Relaxed surfaces of Sc2RuIn (P4/mmm)

Miller indices refer to the conventional cell with roughly a = 3.3 Å, c = 7.0 Å. A slab's termination, or an adsorbate's site, needn't be the most stable one. Unless it was free, the lattice is the bulk crystal's, which may come from another functional.

A (001) slab with RuSc2 beyond the crystal's formula (InRu2Sc4), relaxed in PBEsol:
7
Lattice="3.2624 0 0 0 3.2624 0 0 0 24.9621" pbc="T T F"
Sc 0 0 7.483
Ru 1.631 1.631 8.909
Sc 0 0 10.471
In 1.631 1.631 12.481
Sc 0 0 14.491
Ru 1.631 1.631 16.053
Sc 0 0 17.479

A (001) slab with InRu beyond the crystal's formula (In4Ru4Sc6), relaxed in PBEsol:
14
Lattice="4.6138 0 0 0 4.6138 0 0 0 24.9621" pbc="T T F"
In 0 0 7.451
Sc 2.307 2.307 7.527
Ru 2.307 0 9.012
Ru 0 2.307 9.012
Sc 0 0 10.465
Sc 2.307 2.307 10.512
In 2.307 0 12.481
In 0 2.307 12.481
Sc 0 0 14.497
Sc 2.307 2.307 14.45
Ru 2.307 0 15.95
Ru 0 2.307 15.95
Sc 2.307 2.307 17.435
In 0 0 17.511

A (001) slab with In beyond the crystal's formula (In3Ru2Sc4), relaxed in PBEsol:
9
Lattice="3.2624 0 0 0 3.2624 0 0 0 29.0314" pbc="T T F"
In 1.631 1.631 7.487
Sc 0 0 9.457
Ru 1.631 1.631 10.971
Sc 0 0 12.465
In 1.631 1.631 14.516
Sc 0 0 16.567
Ru 1.631 1.631 18.06
Sc 0 0 19.574
In 1.631 1.631 21.544

A (001) slab with In3Sc2 beyond the crystal's formula (In4RuSc4), relaxed in PBEsol:
9
Lattice="3.2624 0 0 0 3.2624 0 0 0 29.0314" pbc="T T F"
In 1.631 1.631 7.089
Sc 0 0 8.998
In 1.631 1.631 10.987
Sc 0 0 13.017
Ru 1.631 1.631 14.516
Sc 0 0 16.015
In 1.631 1.631 18.044
Sc 0 0 20.034
In 1.631 1.631 21.942

A (001) slab with In3 beyond the crystal's formula (In4RuSc2), relaxed in PBEsol:
7
Lattice="3.2624 0 0 0 3.2624 0 0 0 26.035" pbc="T T F"
In 0 0 6.9
In 1.631 1.631 9.335
Sc 0 0 11.506
Ru 1.631 1.631 13.017
Sc 0 0 14.529
In 1.631 1.631 16.7
In 0 0 19.135
